Relaxed structures: Pbcn FeAl3Si2(001) on Pnma Ni2Si(001)

3 cells of FeAl3Si2(001) on 6 of Ni2Si(001), with [010] along [1-10]; the film is strained by +3.8% and −3.2% in the plane and +0.3% along its normal. The learned potential PET-MAD placed the film on the substrate, for up to three pairs of terminations. DFT then relaxed up to 6 Å on each side of the interface, with the rest of the substrate held and the rest of the film rigid, and the same atoms of each slab alone.

The interface (54 Al, 18 Fe, 96 Ni and 84 Si atoms), relaxed in r2SCAN+rVV10:
252
Lattice="3.698 4.9128 0 -14.7919 9.8257 0 0 0 40.32" pbc="T T F"
Ni -6.473 4.707 6.762
Ni -2.775 4.707 6.762
Ni 0.923 4.707 6.762
Ni -13.869 9.62 6.762
Ni -10.171 9.62 6.762
Ni -6.473 9.62 6.762
Si -0.926 0.964 7.245
Si -8.321 5.877 7.245
Si -4.623 5.877 7.245
Si -0.926 5.877 7.245
Si -12.019 10.79 7.245
Si -8.322 10.79 7.245
Ni -4.625 3.278 7.625
Ni -0.927 3.278 7.625
Ni -12.021 8.191 7.625
Ni -8.323 8.191 7.625
Ni -4.625 8.191 7.625
Ni -12.021 13.104 7.625
Ni 0.923 1.688 8.419
Ni -6.473 6.601 8.419
Ni -2.775 6.601 8.419
Ni 0.923 6.601 8.419
Ni -10.171 11.514 8.419
Ni -6.473 11.514 8.419
Si -2.774 3.917 8.845
Si 0.924 3.917 8.845
Si -10.17 8.83 8.845
Si -6.472 8.83 8.845
Si -2.774 8.83 8.845
Si -10.17 13.743 8.845
Ni -4.625 5.171 9.534
Ni -0.927 5.171 9.534
Ni 2.771 5.171 9.534
Ni -12.021 10.084 9.534
Ni -8.323 10.084 9.534
Ni -4.625 10.084 9.534
Ni -0.926 2.707 10.086
Ni -8.322 7.62 10.086
Ni -4.624 7.62 10.086
Ni -0.926 7.62 10.086
Ni -12.019 12.533 10.086
Ni -8.321 12.533 10.086
Si 0.924 1.476 10.724
Si -6.472 6.389 10.724
Si -2.774 6.389 10.724
Si 0.924 6.389 10.724
Si -10.17 11.302 10.724
Si -6.472 11.302 10.724
Ni -2.775 4.104 11.117
Ni 0.923 4.104 11.117
Ni -10.171 9.017 11.117
Ni -6.473 9.017 11.117
Ni -2.775 9.017 11.117
Ni -10.171 13.93 11.117
Ni -0.924 0.84 11.951
Ni -8.32 5.753 11.951
Ni -4.622 5.753 11.951
Ni -0.924 5.753 11.951
Ni -12.018 10.666 11.951
Ni -8.32 10.666 11.951
Si -4.622 3.483 12.331
Si -0.924 3.483 12.331
Si -12.018 8.396 12.331
Si -8.32 8.396 12.331
Si -4.622 8.396 12.331
Si -12.018 13.309 12.331
Ni -2.773 2.246 12.977
Ni 0.924 2.246 12.977
Ni -10.169 7.159 12.977
Ni -6.471 7.159 12.977
Ni -2.773 7.159 12.977
Ni -10.169 12.072 12.977
Ni -6.471 4.702 13.585
Ni -2.773 4.702 13.585
Ni 0.924 4.702 13.585
Ni -13.867 9.615 13.585
Ni -10.169 9.615 13.585
Ni -6.471 9.615 13.585
Si -0.924 1.026 14.232
Si -8.32 5.939 14.232
Si -4.622 5.939 14.232
Si -0.924 5.939 14.232
Si -12.018 10.852 14.232
Si -8.32 10.852 14.232
Ni -4.622 3.316 14.593
Ni -0.93 3.288 14.616
Ni -12.002 8.209 14.611
Ni -8.31 8.211 14.616
Ni -4.629 8.224 14.616
Ni -12.016 13.119 14.617
Ni 0.928 1.606 15.418
Ni -2.786 6.569 15.421
Ni -10.164 11.438 15.428
Ni 0.933 6.522 15.475
Ni -6.473 6.551 15.455
Ni -6.466 11.438 15.473
Si -2.78 3.88 15.821
Si 0.924 3.879 15.823
Si -10.147 8.807 15.83
Si -6.468 8.84 15.834
Si -2.779 8.839 15.82
Si -10.165 13.711 15.813
Ni -0.957 5.128 16.426
Ni 2.783 5.119 16.48
Ni -4.62 5.16 16.494
Ni -12 10.02 16.483
Ni -8.315 10.055 16.532
Ni -4.615 10.07 16.527
Ni -0.96 7.619 16.998
Ni -0.782 2.678 17.148
Ni -8.306 7.601 17.096
Ni -4.627 7.614 17.098
Ni -12.106 12.45 17.103
Ni -8.317 12.472 17.06
Si -13.854 11.003 17.617
Si -2.81 6.349 17.67
Si -6.457 6.386 17.739
Si -10.152 11.266 17.702
Si 0.986 6.555 17.78
Si -6.469 11.343 17.807
Ni 0.93 4.308 18.05
Ni -2.79 4.09 18.103
Ni -10.18 9.014 18.139
Ni -6.445 9.101 18.133
Ni -2.776 9.075 18.122
Ni -10.201 13.706 18.13
Ni -0.921 5.89 18.78
Ni -0.956 0.778 19.036
Ni -4.608 5.739 19.053
Ni -8.279 5.799 19.112
Ni -11.923 10.715 19.053
Ni -8.336 10.764 19.2
Si -4.655 3.431 19.264
Si -0.927 3.691 19.317
Si -12.059 8.202 19.292
Si -8.3 8.389 19.268
Si -4.576 8.371 19.309
Si -12.06 13.252 19.311
Ni 0.879 2.323 19.529
Ni -2.8 7.185 19.916
Ni -6.421 7.338 19.945
Ni -2.845 2.448 20.07
Ni -10.121 7.28 20.051
Al -13.864 9.806 20.307
Al -10.282 9.669 20.509
Al -6.381 5.008 20.603
Al -6.366 9.714 20.639
Ni -10.116 12.194 20.725
Al -0.986 5.924 21.004
Al -0.728 2.012 21.15
Al -12.507 11.722 21.418
Al -3.741 5.063 21.559
Al -8.473 8.017 21.905
Al -7.816 11.466 21.908
Al 2.108 4.628 22.169
Si -5.683 7.336 22.173
Al -2.852 7.794 22.189
Si -3.13 2.385 22.397
Si -13.061 8.859 22.412
Si -8.242 5.56 22.451
Si -0.407 4.103 22.657
Si -10.277 10.835 22.659
Fe -6 5.181 23.107
Fe -10.797 8.621 23.129
Fe -6.528 9.323 23.125
Fe -1.571 6.004 23.259
Fe -11.368 12.663 23.26
Fe -1.065 1.989 23.384
Si -4.827 3.342 23.962
Si -3.889 6.234 23.952
Si -9.808 6.675 24.003
Si -8.679 9.616 23.98
Si 1.15 2.901 24.05
Si -14.655 9.965 24.057
Al -7.212 7.166 24.239
Al -2.346 3.916 24.313
Al -4.23 8.749 24.27
Al -12.182 10.489 24.254
Al 0.786 5.62 24.36
Al -8.985 12.211 24.363
Al -5.86 5.31 25.487
Al -1.538 6.184 25.541
Al -10.711 8.69 25.506
Al -6.455 9.466 25.499
Al -11.37 12.745 25.549
Al -0.916 2.097 25.601
Al 1.129 3.385 26.785
Al -4.49 3.506 26.808
Al -3.802 6.66 26.785
Al -9.42 6.781 26.808
Al -8.732 9.936 26.785
Al -14.351 10.057 26.808
Si 0.769 5.925 26.949
Si -4.162 9.2 26.949
Si -9.092 12.475 26.949
Si -1.924 4.027 27.019
Si -6.854 7.302 27.019
Si -11.785 10.577 27.019
Fe -0.845 2.125 27.876
Fe -5.775 5.4 27.876
Fe -1.466 6.217 27.876
Fe -10.706 8.675 27.876
Fe -6.396 9.492 27.876
Fe -11.327 12.767 27.876
Si 2.388 4.848 28.738
Si -2.543 8.124 28.738
Si -7.474 11.399 28.738
Si -3.547 5.099 28.798
Si -8.478 8.374 28.798
Si -13.408 11.65 28.798
Al -0.17 4.329 28.942
Al -5.101 7.604 28.942
Al -10.031 10.879 28.942
Al -3.189 2.559 28.968
Al -8.12 5.835 28.968
Al -13.05 9.11 28.968
Al -0.899 2.086 30.218
Al -5.83 5.362 30.218
Al -1.519 6.175 30.219
Al -10.76 8.637 30.218
Al -6.449 9.451 30.219
Al -11.38 12.726 30.219
Al -3.542 4.843 31.445
Al -8.473 8.118 31.445
Al -13.404 11.393 31.445
Al 2.028 4.743 31.489
Al -2.902 8.018 31.489
Al -7.833 11.293 31.489
Si -3.185 2.297 31.607
Si -8.115 5.572 31.607
Si -13.046 8.848 31.607
Si -0.524 4.212 31.7
Si -5.455 7.487 31.7
Si -10.386 10.762 31.7
Fe -0.96 1.98 32.539
Fe -5.891 5.255 32.539
Fe -1.637 6.107 32.543
Fe -10.822 8.53 32.539
Fe -6.567 9.383 32.543
Fe -11.498 12.658 32.543
Si -4.769 3.36 33.27
Si -9.699 6.635 33.27
Si -14.63 9.911 33.27
Si 1.058 3.177 33.367
Si -3.873 6.452 33.367
Si -8.803 9.728 33.367
Al -2.223 3.846 33.567
Al 0.653 5.728 33.616
Al -7.154 7.121 33.567
Al -4.277 9.003 33.616
Al -12.085 10.397 33.567
Al -9.208 12.278 33.616

The strained slab of Pbcn FeAl3Si2(001) alone (54 Al, 18 Fe and 36 Si atoms), relaxed in r2SCAN+rVV10:
108
Lattice="3.698 4.9128 0 -14.7919 9.8257 0 0 0 25.92" pbc="T T F"
Al -1.256 2.636 6.522
Al -6.188 5.91 6.522
Al -11.119 9.187 6.522
Al -1.363 5.668 6.561
Al -6.296 8.943 6.561
Al -11.226 12.218 6.561
Al 1.195 1.598 7.701
Al -3.735 4.873 7.702
Al -8.667 8.149 7.701
Al 2.14 4.623 7.85
Al -2.791 7.899 7.85
Al -7.721 11.174 7.85
Si -3.33 2.318 7.985
Si -8.261 5.593 7.986
Si -13.192 8.868 7.986
Si -0.343 4.18 8.324
Si -5.273 7.456 8.323
Si -10.204 10.731 8.323
Fe -0.992 1.994 8.943
Fe -5.923 5.269 8.943
Fe -10.853 8.544 8.942
Fe -1.529 6.071 9.017
Fe -6.46 9.346 9.017
Fe -11.391 12.621 9.017
Si -4.82 3.373 9.789
Si -9.75 6.648 9.789
Si -14.681 9.923 9.789
Si 1.185 3.024 9.869
Si -3.746 6.3 9.869
Si -8.677 9.575 9.869
Al -2.292 3.886 9.989
Al 0.803 5.722 10.037
Al -7.222 7.162 9.989
Al -4.127 8.996 10.037
Al -12.153 10.437 9.989
Al -9.058 12.272 10.037
Al -0.879 2.077 11.291
Al -5.81 5.353 11.291
Al -1.483 6.127 11.315
Al -10.741 8.628 11.291
Al -6.413 9.402 11.315
Al -11.344 12.677 11.315
Al 1.155 3.374 12.554
Al -4.464 3.495 12.577
Al -3.776 6.649 12.554
Al -9.394 6.77 12.577
Al -8.707 9.925 12.554
Al -14.325 10.046 12.577
Si 0.795 5.913 12.718
Si -4.136 9.189 12.718
Si -9.066 12.464 12.718
Si -1.898 4.016 12.788
Si -6.828 7.291 12.788
Si -11.759 10.566 12.788
Fe -0.819 2.114 13.645
Fe -5.749 5.389 13.645
Fe -1.44 6.206 13.645
Fe -10.68 8.664 13.645
Fe -6.371 9.481 13.645
Fe -11.301 12.756 13.645
Si 2.413 4.837 14.507
Si -2.517 8.113 14.507
Si -7.448 11.388 14.507
Si -3.521 5.088 14.567
Si -8.452 8.364 14.567
Si -13.383 11.639 14.567
Al -3.163 2.548 14.737
Al -0.144 4.317 14.711
Al -8.094 5.824 14.737
Al -5.075 7.593 14.711
Al -13.024 9.099 14.737
Al -10.005 10.868 14.711
Al -0.873 2.075 15.987
Al -5.804 5.351 15.987
Al -1.493 6.164 15.988
Al -10.734 8.626 15.987
Al -6.423 9.44 15.988
Al -11.354 12.715 15.988
Al -3.517 4.832 17.214
Al -8.447 8.107 17.214
Al -13.378 11.382 17.214
Al 2.054 4.732 17.258
Al -2.876 8.007 17.258
Al -7.807 11.283 17.258
Si -3.159 2.286 17.376
Si -8.09 5.561 17.376
Si -13.02 8.837 17.376
Si -0.499 4.2 17.469
Si -5.429 7.476 17.469
Si -10.36 10.751 17.469
Fe -0.934 1.968 18.308
Fe -5.865 5.244 18.308
Fe -1.611 6.096 18.312
Fe -10.796 8.519 18.308
Fe -6.542 9.372 18.312
Fe -11.472 12.647 18.312
Si -4.743 3.349 19.039
Si -9.674 6.624 19.039
Si -14.604 9.9 19.039
Si 1.084 3.166 19.136
Si -3.847 6.442 19.136
Si -8.778 9.717 19.136
Al -2.198 3.835 19.337
Al -7.128 7.11 19.337
Al -12.059 10.386 19.337
Al 0.679 5.717 19.386
Al -4.251 8.992 19.386
Al -9.182 12.267 19.386

The interface (54 Al, 18 Fe, 96 Ni and 84 Si atoms), relaxed in r2SCAN+rVV10:
252
Lattice="3.698 4.9128 0 -14.7919 9.8257 0 0 0 40.32" pbc="T T F"
Ni 0.925 1.605 6.839
Ni -6.471 6.518 6.839
Ni -2.773 6.518 6.839
Ni 0.925 6.518 6.839
Ni -10.169 11.431 6.839
Ni -6.471 11.431 6.839
Si -2.773 3.96 7.048
Si 0.925 3.96 7.048
Si -10.169 8.873 7.048
Si -6.471 8.873 7.048
Si -2.773 8.873 7.048
Si -10.169 13.786 7.048
Ni -4.624 5.164 7.778
Ni -0.926 5.164 7.778
Ni 2.772 5.164 7.778
Ni -12.019 10.076 7.778
Ni -8.321 10.076 7.778
Ni -4.624 10.076 7.778
Ni -0.925 2.745 8.142
Ni -8.321 7.658 8.142
Ni -4.623 7.658 8.142
Ni -0.925 7.658 8.142
Ni -12.019 12.57 8.142
Ni -8.321 12.57 8.142
Si 0.926 1.534 9.007
Si -6.47 6.447 9.007
Si -2.772 6.447 9.007
Si 0.926 6.447 9.007
Si -10.168 11.36 9.007
Si -6.47 11.36 9.007
Ni -2.774 4.099 9.348
Ni 0.924 4.099 9.348
Ni -10.17 9.011 9.348
Ni -6.472 9.011 9.348
Ni -2.774 9.011 9.348
Ni -10.17 13.924 9.348
Ni -0.923 0.856 10.18
Ni -8.319 5.769 10.18
Ni -4.621 5.769 10.18
Ni -0.923 5.769 10.18
Ni -12.017 10.681 10.18
Ni -8.319 10.681 10.18
Si -4.621 3.45 10.51
Si -0.923 3.45 10.51
Si -12.017 8.362 10.51
Si -8.319 8.362 10.51
Si -4.621 8.362 10.51
Si -12.017 13.275 10.51
Ni -2.773 2.253 11.232
Ni 0.925 2.253 11.232
Ni -10.169 7.166 11.232
Ni -6.471 7.166 11.232
Ni -2.773 7.166 11.232
Ni -10.169 12.079 11.232
Ni -6.471 4.702 11.795
Ni -2.773 4.702 11.795
Ni 0.924 4.702 11.795
Ni -13.867 9.615 11.795
Ni -10.169 9.615 11.795
Ni -6.471 9.615 11.795
Si -0.924 1.026 12.441
Si -8.32 5.939 12.441
Si -4.622 5.939 12.441
Si -0.924 5.939 12.441
Si -12.018 10.852 12.441
Si -8.32 10.852 12.441
Ni -4.622 3.297 12.821
Ni -0.925 3.296 12.821
Ni -12.018 8.209 12.821
Ni -8.32 8.209 12.821
Ni -4.622 8.209 12.821
Ni -12.018 13.122 12.821
Ni 0.924 1.616 13.658
Ni -6.471 6.529 13.658
Ni -2.773 6.529 13.658
Ni 0.924 6.529 13.658
Ni -10.169 11.442 13.658
Ni -6.471 11.442 13.658
Si -2.773 3.886 14.038
Si 0.924 3.886 14.038
Si -10.169 8.799 14.038
Si -6.471 8.799 14.038
Si -2.773 8.799 14.038
Si -10.169 13.712 14.038
Ni -8.321 10.006 14.647
Ni -4.625 5.116 14.677
Ni -0.923 5.137 14.697
Ni 2.773 5.143 14.692
Ni -12.019 10.039 14.664
Ni -4.607 10.004 14.664
Ni -0.928 2.686 15.276
Ni -8.36 7.525 15.251
Ni -4.593 7.557 15.281
Ni -0.927 7.606 15.341
Ni -12.031 12.521 15.283
Ni -8.276 12.484 15.281
Si 0.927 1.456 15.938
Si -6.477 6.278 15.923
Si -6.485 11.079 15.869
Si -10.17 11.288 15.892
Si -2.73 6.346 15.956
Si 0.928 6.382 15.97
Ni 0.946 4.114 16.334
Ni -6.459 8.814 16.331
Ni -10.178 9.026 16.309
Ni -10.143 13.904 16.277
Ni -2.794 4.081 16.377
Ni -2.801 8.936 16.449
Ni -8.368 5.623 17.123
Ni -4.592 5.778 17.121
Ni -11.995 10.716 17.086
Ni -8.372 10.656 17.054
Ni -0.892 0.924 17.177
Ni -0.879 5.713 17.199
Si -0.917 3.441 17.489
Si -8.387 8.198 17.457
Si -11.98 8.432 17.534
Si -11.968 13.387 17.535
Si -4.638 3.553 17.741
Si -4.693 8.222 17.756
Ni -10.21 7.07 18.027
Ni -10.143 12.065 18.122
Ni 1.025 2.294 18.208
Ni -6.53 6.96 18.193
Ni -2.652 7.093 18.229
Ni -2.825 2.251 18.272
Ni -7.024 9.465 18.658
Ni -13.644 9.676 18.658
Ni 1.078 4.746 18.908
Ni -9.672 9.601 18.946
Ni -2.893 4.72 18.986
Ni -3.267 9.329 19.249
Si -5.226 10.434 19.331
Si -8.279 11.313 19.341
Si -5.011 5.667 19.362
Si -11.734 10.871 19.362
Si -0.717 0.967 19.474
Si -0.886 5.754 19.552
Ni -0.829 3.27 19.717
Ni -11.712 13.188 19.822
Ni -11.588 8.534 19.875
Ni -4.82 3.404 20.17
Ni -5.472 8.167 20.233
Ni -9.473 7.502 20.382
Al -3.067 6.644 20.622
Al -2.718 2.351 20.698
Al 1.152 2.542 20.703
Al -7.229 6.456 20.694
Al -7.826 9.219 20.787
Al -13.505 9.161 20.919
Al -10.427 9.845 21.675
Al -2.8 8.921 21.804
Al 2.202 5.105 21.933
Al -7.726 11.925 21.906
Si -11.21 12.302 21.943
Al -0.724 3.581 22.087
Si -0.966 6.141 22.206
Al -5.263 6.871 22.204
Si -3.795 4.205 22.253
Si -5.708 9.396 22.314
Si -8.71 7.509 22.514
Si -13.692 10.725 22.718
Fe -2.686 2.266 23.119
Fe 1.596 3.044 23.145
Fe -3.167 6.372 23.103
Fe -8.078 9.7 23.118
Fe -7.484 5.685 23.171
Fe -12.49 8.857 23.161
Si -9.246 11.584 23.948
Si 0.56 4.972 23.974
Si -5.296 5.226 24.049
Si -4.134 8.354 23.982
Si -10.277 8.682 23.979
Si -0.522 1.955 24.059
Al -11.159 13.883 24.104
Al -2.018 4.474 24.186
Al -1.286 7.64 24.172
Al -6.796 7.844 24.226
Al -11.689 11.017 24.203
Al -6.26 10.987 24.23
Al -2.736 2.218 25.469
Al 1.594 3.017 25.468
Al -7.643 5.564 25.476
Al -3.309 6.322 25.46
Al -12.573 8.776 25.467
Al -8.265 9.635 25.456
Al -0.414 1.74 26.715
Al 0.273 4.895 26.738
Al -5.345 5.016 26.715
Al -4.657 8.17 26.738
Al -10.276 8.291 26.715
Al -9.588 11.445 26.738
Si -2.293 4.374 26.949
Si -1.287 7.389 26.878
Si -7.223 7.649 26.949
Si -6.218 10.664 26.878
Si -12.154 10.924 26.949
Si -11.149 13.94 26.878
Fe -2.75 2.184 27.806
Fe 1.559 3.001 27.806
Fe -7.681 5.459 27.806
Fe -3.372 6.276 27.806
Fe -12.612 8.735 27.806
Fe -8.302 9.552 27.806
Si -0.669 3.302 28.727
Si 2.025 5.19 28.667
Si -5.6 6.577 28.727
Si -2.906 8.465 28.667
Si -10.531 9.852 28.727
Si -7.836 11.741 28.667
Al -4.046 4.072 28.872
Al -1.027 5.842 28.898
Al -8.977 7.348 28.872
Al -5.958 9.117 28.898
Al -13.907 10.623 28.872
Al -10.889 12.392 28.898
Al -2.698 2.226 30.149
Al 1.613 3.039 30.148
Al -7.628 5.501 30.149
Al -3.317 6.314 30.148
Al -12.559 8.776 30.149
Al -8.248 9.59 30.148
Al -0.674 3.558 31.375
Al 2.384 5.295 31.419
Al -5.604 6.833 31.375
Al -2.547 8.571 31.419
Al -10.535 10.109 31.375
Al -7.477 11.846 31.419
Si -1.032 6.104 31.536
Si -5.962 9.379 31.536
Si -10.893 12.654 31.536
Si -3.692 4.189 31.63
Si -8.622 7.465 31.63
Si -13.553 10.74 31.63
Fe -2.579 2.293 32.473
Fe 1.675 3.146 32.469
Fe -7.51 5.569 32.473
Fe -3.256 6.421 32.469
Fe -12.441 8.844 32.473
Fe -8.187 9.697 32.469
Si 0.553 5.041 33.2
Si -4.378 8.316 33.2
Si -9.309 11.591 33.2
Si -0.343 1.948 33.297
Si -5.274 5.224 33.297
Si -10.205 8.499 33.297
Al -1.993 4.555 33.497
Al -1.172 7.586 33.546
Al -6.924 7.83 33.497
Al -6.102 10.861 33.546
Al -11.854 11.105 33.497
Al -11.033 14.136 33.546

The interface (54 Al, 18 Fe, 96 Ni and 84 Si atoms), relaxed in r2SCAN+rVV10:
252
Lattice="3.698 4.9128 0 -14.7919 9.8257 0 0 0 40.96" pbc="T T F"
Ni -6.473 4.707 6.669
Ni -2.775 4.707 6.669
Ni 0.923 4.707 6.669
Ni -13.869 9.62 6.669
Ni -10.171 9.62 6.669
Ni -6.473 9.62 6.669
Si -0.926 0.964 7.153
Si -8.321 5.877 7.153
Si -4.623 5.877 7.153
Si -0.926 5.877 7.153
Si -12.019 10.79 7.153
Si -8.322 10.79 7.153
Ni -4.625 3.278 7.532
Ni -0.927 3.278 7.532
Ni -12.021 8.191 7.532
Ni -8.323 8.191 7.532
Ni -4.625 8.191 7.532
Ni -12.021 13.104 7.532
Ni 0.923 1.688 8.326
Ni -6.473 6.601 8.326
Ni -2.775 6.601 8.326
Ni 0.923 6.601 8.326
Ni -10.171 11.514 8.326
Ni -6.473 11.514 8.326
Si -2.774 3.917 8.752
Si 0.924 3.917 8.752
Si -10.17 8.83 8.752
Si -6.472 8.83 8.752
Si -2.774 8.83 8.752
Si -10.17 13.743 8.752
Ni -4.625 5.171 9.441
Ni -0.927 5.171 9.441
Ni 2.771 5.171 9.441
Ni -12.021 10.084 9.441
Ni -8.323 10.084 9.441
Ni -4.625 10.084 9.441
Ni -0.926 2.707 9.993
Ni -8.322 7.62 9.993
Ni -4.624 7.62 9.993
Ni -0.926 7.62 9.993
Ni -12.019 12.533 9.993
Ni -8.321 12.533 9.993
Si 0.924 1.476 10.632
Si -6.472 6.389 10.632
Si -2.774 6.389 10.632
Si 0.924 6.389 10.632
Si -10.17 11.302 10.632
Si -6.472 11.302 10.632
Ni -2.775 4.104 11.025
Ni 0.923 4.104 11.025
Ni -10.171 9.017 11.025
Ni -6.473 9.017 11.025
Ni -2.775 9.017 11.025
Ni -10.171 13.93 11.025
Ni -0.924 0.84 11.858
Ni -8.32 5.753 11.858
Ni -4.622 5.753 11.858
Ni -0.924 5.753 11.858
Ni -12.018 10.666 11.858
Ni -8.32 10.666 11.858
Si -4.622 3.483 12.238
Si -0.924 3.483 12.238
Si -12.018 8.396 12.238
Si -8.32 8.396 12.238
Si -4.622 8.396 12.238
Si -12.018 13.309 12.238
Ni -2.773 2.246 12.885
Ni 0.924 2.246 12.885
Ni -10.169 7.159 12.885
Ni -6.471 7.159 12.885
Ni -2.773 7.159 12.885
Ni -10.169 12.072 12.885
Ni -6.471 4.702 13.493
Ni -2.773 4.702 13.493
Ni 0.924 4.702 13.493
Ni -13.867 9.615 13.493
Ni -10.169 9.615 13.493
Ni -6.471 9.615 13.493
Si -0.924 1.026 14.139
Si -8.32 5.939 14.139
Si -4.622 5.939 14.139
Si -0.924 5.939 14.139
Si -12.018 10.852 14.139
Si -8.32 10.852 14.139
Ni -4.619 3.281 14.506
Ni -0.9 3.28 14.479
Ni -12.038 8.22 14.502
Ni -8.325 8.217 14.498
Ni -4.622 8.221 14.491
Ni -12.026 13.124 14.533
Ni -6.464 6.518 15.341
Ni -2.769 6.544 15.331
Ni -6.476 11.436 15.347
Ni 0.921 1.544 15.414
Ni 0.946 6.469 15.403
Ni -10.192 11.426 15.374
Si -2.771 3.836 15.682
Si -10.182 8.806 15.722
Si -6.474 8.799 15.718
Si -2.763 8.808 15.71
Si 0.941 3.849 15.783
Si -10.199 13.715 15.779
Ni -0.935 5.072 16.287
Ni -4.594 5.1 16.361
Ni -12.026 9.992 16.445
Ni -8.327 10.021 16.4
Ni -4.627 10.033 16.378
Ni 2.76 5.099 16.541
Ni -0.907 2.647 16.882
Ni -8.332 7.563 16.901
Ni -4.58 7.58 16.881
Ni -8.362 12.43 16.872
Ni -0.917 7.508 16.985
Ni -12.07 12.422 16.994
Si -2.752 6.252 17.564
Si -6.449 6.466 17.62
Si -6.485 11.269 17.637
Si 1.03 6.285 17.744
Si -10.194 11.221 17.684
Si 0.783 1.434 17.824
Ni -2.787 3.958 17.948
Ni -10.194 8.93 18.049
Ni -6.477 9.018 18.029
Ni -2.727 9.126 17.969
Ni 0.89 3.985 18.143
Ni -10.248 13.883 18.147
Ni -0.953 5.509 18.679
Ni -4.591 5.904 18.814
Ni -8.239 5.82 18.869
Si -12.055 8.026 19.026
Si -4.497 8.319 19.022
Ni -8.371 10.544 18.998
Ni -12.078 10.579 18.956
Si -8.328 8.2 19.144
Si -1.053 3.158 19.165
Si -4.635 3.615 19.164
Si -12.107 13.046 19.222
Ni 2.701 5.428 19.724
Ni -2.641 7.195 19.811
Ni 0.565 6.971 19.9
Ni -10.196 7.134 19.895
Ni -6.435 7.34 19.946
Ni -10.277 11.966 19.968
Ni 0.858 2.162 20.127
Al -6.071 9.751 20.384
Al -10.424 9.503 20.548
Al -13.356 9.393 20.576
Si -3.749 5.213 20.815
Al -1.365 5.431 20.968
Al 1.018 4.425 21.286
Al -7.044 5.578 21.416
Al -4.361 7.593 21.541
Al -8.661 11.159 21.51
Al -1.625 2.56 21.579
Si -12.074 11.798 21.634
Si -1.335 8.075 21.713
Si -0.303 0.204 22.016
Si -7.228 8.237 21.995
Si -9.842 6.69 22.08
Fe -0.069 6.386 22.637
Fe -10.184 12.949 22.559
Fe 0.507 2.262 22.677
Fe -4.82 5.34 22.699
Fe -9.355 8.818 22.667
Fe -5.269 9.558 22.722
Si -11.592 7.958 23.301
Si -10.546 10.668 23.334
Si -0.656 4.197 23.38
Al -2.588 6.422 23.398
Si -3.003 9.065 23.521
Al -3.217 3.64 23.562
Si -5.679 7.296 23.631
Al -13.042 10.167 23.567
Si -1.717 1.151 23.655
Al 2.346 3.484 23.692
Al -8.124 6.761 23.85
Al -7.534 10.107 23.752
Al -0.377 6.307 24.945
Al -10.141 12.776 24.908
Al 0.349 2.155 24.965
Al -4.592 5.347 24.982
Al -9.551 8.687 24.953
Al -5.234 9.449 25.004
Al -1.034 3.973 26.242
Al 1.976 5.732 26.219
Al -5.965 7.249 26.242
Al -2.955 9.007 26.219
Al -10.896 10.524 26.242
Al -7.885 12.282 26.219
Si 2.336 3.193 26.383
Si -2.595 6.468 26.383
Si -7.525 9.743 26.383
Si -3.6 3.453 26.453
Si -8.531 6.728 26.453
Si -13.461 10.003 26.453
Fe 0.251 2.08 27.31
Fe -4.679 5.355 27.31
Fe -0.36 6.176 27.31
Fe -9.61 8.63 27.31
Fe -5.291 9.451 27.31
Fe -10.221 12.726 27.31
Si -1.977 2.38 28.232
Si 0.717 4.269 28.172
Si -6.907 5.656 28.232
Si -4.213 7.544 28.172
Si -11.838 8.931 28.232
Si -9.144 10.819 28.172
Al 3.275 4.789 28.377
Al -2.335 4.92 28.403
Al -1.656 8.064 28.377
Al -7.265 8.195 28.403
Al -6.586 11.339 28.377
Al -12.196 11.471 28.403
Al -0.294 6.207 29.64
Al -5.225 9.482 29.64
Al -10.156 12.758 29.64
Al 0.311 2.132 29.67
Al -4.62 5.407 29.67
Al -9.55 8.682 29.67
Al -2.002 2.661 30.893
Al -6.933 5.936 30.893
Al -11.864 9.211 30.893
Al 1.061 4.395 30.973
Al -3.87 7.67 30.973
Al -8.8 10.946 30.973
Si 3.639 4.908 31.139
Si -2.304 5.208 31.107
Si -1.291 8.183 31.139
Si -7.234 8.483 31.107
Si -6.222 11.458 31.139
Si -12.165 11.758 31.107
Fe -0.211 6.307 31.936
Fe -5.142 9.583 31.936
Fe -10.073 12.858 31.936
Fe 0.376 2.221 31.996
Fe -4.554 5.496 31.996
Fe -9.485 8.771 31.996
Si -1.584 1.07 32.823
Si -0.744 4.066 32.804
Si -6.515 4.345 32.823
Si -5.675 7.342 32.804
Si -11.446 7.62 32.823
Si -10.605 10.617 32.804
Al -3.337 3.659 33.094
Al -8.268 6.934 33.094
Al -13.198 10.209 33.094
Al 2.397 3.4 33.151
Al -2.534 6.675 33.151
Al -7.464 9.951 33.151
Al -0.014 6.061 34.346
Al -4.944 9.336 34.346
Al -9.875 12.611 34.346
